Relaxed structures: F-43m LiZnP(110) on R-3m RbYS2(10-14)

3 cells of LiZnP(110) on 2 of RbYS2(10-14), with [1-10] along [1-210]; the film is strained by +4.7% and +0.6% in the plane and −1.1% along its normal. The learned potential PET-MAD placed the film on the substrate, for up to three pairs of terminations. DFT then relaxed up to 6 Å on each side of the interface, with the rest of the substrate held and the rest of the film rigid, and the same atoms of each slab alone.

The interface (33 Li, 33 P, 14 Rb, 28 S, 14 Y and 33 Zn atoms), relaxed in r2SCAN+rVV10:
155
Lattice="4.0475 0 0 0 17.8725 0 0 0 56" pbc="T T F"
Rb 0.006 6.787 7.547
Rb 0.006 15.723 7.547
S 2.026 0.532 7.588
S 2.026 9.468 7.588
Y 4.047 2.256 8.023
S 2.025 4.167 8.012
Y 4.047 11.192 8.023
S 2.025 13.103 8.012
S 0.001 2.355 10.662
S 0.001 11.291 10.662
Y 2.023 4.265 10.771
Rb 2.026 8.656 10.763
Y 2.023 13.201 10.771
Rb 2.026 17.593 10.763
S 0 6.103 10.984
S 0 15.039 10.984
S 2.024 4.202 13.552
S 2.024 13.138 13.552
Rb 0 1.603 13.775
Y 0 6.071 13.775
Rb 0 10.54 13.775
Y 0 15.008 13.775
S 2.024 7.941 13.999
S 2.024 16.877 13.999
S 0 6.035 16.539
S 0 14.971 16.539
Rb 2.024 3.437 16.763
Y 2.024 7.905 16.763
Rb 2.024 12.373 16.763
Y 2.024 16.841 16.763
S 0 0.838 16.987
S 0 9.774 16.987
S 2.024 7.868 19.527
S 2.024 16.805 19.527
Y 0 0.802 19.75
Rb 0 5.27 19.75
Y 0 9.738 19.75
Rb 0 14.206 19.75
S 2.024 2.671 19.974
S 2.024 11.607 19.974
S 0.001 0.751 22.506
S 0 9.692 22.49
Rb 2.024 7.109 22.655
Y 2.024 11.529 22.698
Y 2.024 2.635 22.796
Rb 2.026 16 22.76
S 0.001 4.458 22.967
S 0.001 13.45 23.003
S 2.025 11.387 25.364
Rb 0 17.685 25.516
S 2.025 2.651 25.697
Y 0.002 4.634 25.735
S 2.026 6.451 25.685
Y 0.001 13.136 25.72
Rb 0.002 8.981 25.967
S 2.025 14.912 26.414
Li 2.026 6.758 28.02
Li 2.026 1.337 28.106
Li 2.023 13.408 28.35
P 0.001 11.748 28.457
Zn 2.026 16.317 28.538
P 0.002 5.334 28.565
P 0.002 17.611 28.578
Zn 2.025 10.605 28.85
Zn 2.026 4.226 28.973
P 2.025 8.566 30.187
Zn 0.002 7.081 30.305
Zn 0.002 1.076 30.497
P 2.026 2.518 30.537
Li 0.001 10.035 30.454
Zn 0.002 13.171 30.454
P 2.026 14.608 30.47
Li 0.002 16.085 30.462
Li 0.002 3.931 30.64
P 0.002 5.672 32.416
Li 2.025 7.178 32.353
Zn 2.025 10.129 32.445
P 0.002 11.568 32.417
Li 2.025 13.087 32.42
Li 2.025 1.08 32.497
Zn 2.026 4.169 32.459
Zn 2.025 16.064 32.454
P 0.002 17.519 32.505
Zn 0.002 1.158 34.424
P 2.026 2.645 34.426
Li 0.001 4.129 34.425
Zn 0.002 7.115 34.424
P 2.026 8.602 34.426
Li 0.001 10.087 34.425
Zn 0.002 13.073 34.424
P 2.026 14.559 34.426
Li 0.001 16.044 34.425
Li 2.025 1.15 36.414
Zn 2.026 4.136 36.413
P 0.002 5.623 36.415
Li 2.025 7.108 36.414
Zn 2.026 10.094 36.413
P 0.002 11.581 36.415
Li 2.025 13.065 36.414
Zn 2.026 16.051 36.413
P 0.002 17.538 36.415
Zn 0.002 1.158 38.402
P 2.026 2.645 38.404
Li 0.001 4.129 38.403
Zn 0.002 7.115 38.402
P 2.026 8.602 38.404
Li 0.001 10.087 38.403
Zn 0.002 13.073 38.402
P 2.026 14.559 38.404
Li 0.001 16.044 38.403
Li 2.025 1.15 40.391
Zn 2.026 4.136 40.391
P 0.002 5.623 40.393
Li 2.025 7.108 40.391
Zn 2.026 10.094 40.391
P 0.002 11.581 40.393
Li 2.025 13.065 40.391
Zn 2.026 16.051 40.391
P 0.002 17.538 40.393
Zn 0.002 1.158 42.379
P 2.026 2.645 42.382
Li 0.001 4.129 42.38
Zn 0.002 7.115 42.379
P 2.026 8.602 42.382
Li 0.001 10.087 42.38
Zn 0.002 13.073 42.379
P 2.026 14.559 42.382
Li 0.001 16.044 42.38
Zn 2.026 4.154 44.349
P 0.003 5.633 44.344
Zn 2.026 10.112 44.349
P 0.003 11.59 44.344
Zn 2.026 16.069 44.349
P 0.003 17.548 44.344
Li 2.027 1.151 44.362
Li 2.027 7.108 44.362
Li 2.027 13.066 44.362
Li 0.002 4.054 46.262
Li 0.002 10.011 46.262
Li 0.002 15.969 46.262
Zn 0.003 1.113 46.372
P 2.026 2.604 46.392
Zn 0.003 7.071 46.372
P 2.026 8.562 46.392
Zn 0.003 13.028 46.372
P 2.026 14.519 46.392
Zn 2.026 4.486 47.897
Zn 2.026 10.444 47.897
Zn 2.026 16.401 47.897
P 0.004 5.606 48.306
P 0.004 11.564 48.306
P 0.004 17.521 48.306
Li 2.026 1.144 48.49
Li 2.026 7.101 48.49
Li 2.026 13.059 48.49

The strained slab of F-43m LiZnP(110) alone (33 Li, 33 P and 33 Zn atoms), relaxed in r2SCAN+rVV10:
99
Lattice="4.0475 0 0 0 17.8725 0 0 0 33.6" pbc="T T F"
Li 2.024 1.165 6.664
Li 2.024 7.122 6.664
Li 2.024 13.08 6.664
P 0.001 5.61 6.873
P 0.001 11.567 6.873
P 0.001 17.525 6.873
Zn 2.025 4.497 7.312
Zn 2.025 10.454 7.312
Zn 2.025 16.412 7.312
Zn 0.001 1.12 8.805
P 2.025 2.612 8.807
Zn 0.001 7.077 8.805
P 2.025 8.57 8.807
Zn 0.001 13.035 8.805
P 2.025 14.527 8.807
Li 0.001 4.066 8.922
Li 0.001 10.024 8.922
Li 0.001 15.981 8.922
Li 2.025 1.161 10.827
Li 2.025 7.118 10.827
Li 2.025 13.076 10.827
Zn 2.024 4.157 10.855
P 0.001 5.63 10.856
Zn 2.024 10.115 10.855
P 0.001 11.587 10.856
Zn 2.024 16.072 10.855
P 0.001 17.545 10.856
Zn 0.001 1.16 12.823
P 2.025 2.647 12.825
Li 0 4.131 12.824
Zn 0.001 7.117 12.823
P 2.025 8.604 12.825
Li 0 10.089 12.824
Zn 0.001 13.075 12.823
P 2.025 14.562 12.825
Li 0 16.046 12.824
Li 2.024 1.153 14.813
Zn 2.025 4.138 14.812
P 0.001 5.625 14.814
Li 2.024 7.11 14.813
Zn 2.025 10.096 14.812
P 0.001 11.583 14.814
Li 2.024 13.068 14.813
Zn 2.025 16.053 14.812
P 0.001 17.54 14.814
Zn 0.001 1.16 16.801
P 2.025 2.647 16.803
Li 0 4.131 16.802
Zn 0.001 7.117 16.801
P 2.025 8.604 16.803
Li 0 10.089 16.802
Zn 0.001 13.075 16.801
P 2.025 14.562 16.803
Li 0 16.046 16.802
Li 2.024 1.153 18.791
Zn 2.025 4.138 18.79
P 0.001 5.625 18.792
Li 2.024 7.11 18.791
Zn 2.025 10.096 18.79
P 0.001 11.583 18.792
Li 2.024 13.068 18.791
Zn 2.025 16.053 18.79
P 0.001 17.54 18.792
Zn 0.001 1.16 20.779
P 2.025 2.647 20.781
Li 0 4.131 20.779
Zn 0.001 7.117 20.779
P 2.025 8.604 20.781
Li 0 10.089 20.779
Zn 0.001 13.075 20.779
P 2.025 14.562 20.781
Li 0 16.046 20.779
Zn 2.024 4.156 22.748
P 0.001 5.635 22.743
Zn 2.024 10.114 22.748
P 0.001 11.592 22.743
Zn 2.024 16.071 22.748
P 0.001 17.55 22.743
Li 2.025 1.153 22.761
Li 2.025 7.111 22.761
Li 2.025 13.068 22.761
Li 0.001 4.056 24.661
Li 0.001 10.013 24.661
Li 0.001 15.971 24.661
Zn 0.002 1.115 24.772
P 2.025 2.606 24.791
Zn 0.002 7.073 24.772
P 2.025 8.564 24.791
Zn 0.002 13.03 24.772
P 2.025 14.521 24.791
Zn 2.024 4.488 26.296
Zn 2.024 10.446 26.296
Zn 2.024 16.403 26.296
P 0.003 5.609 26.705
P 0.003 11.566 26.705
P 0.003 17.524 26.705
Li 2.025 1.146 26.89
Li 2.025 7.104 26.89
Li 2.025 13.061 26.89
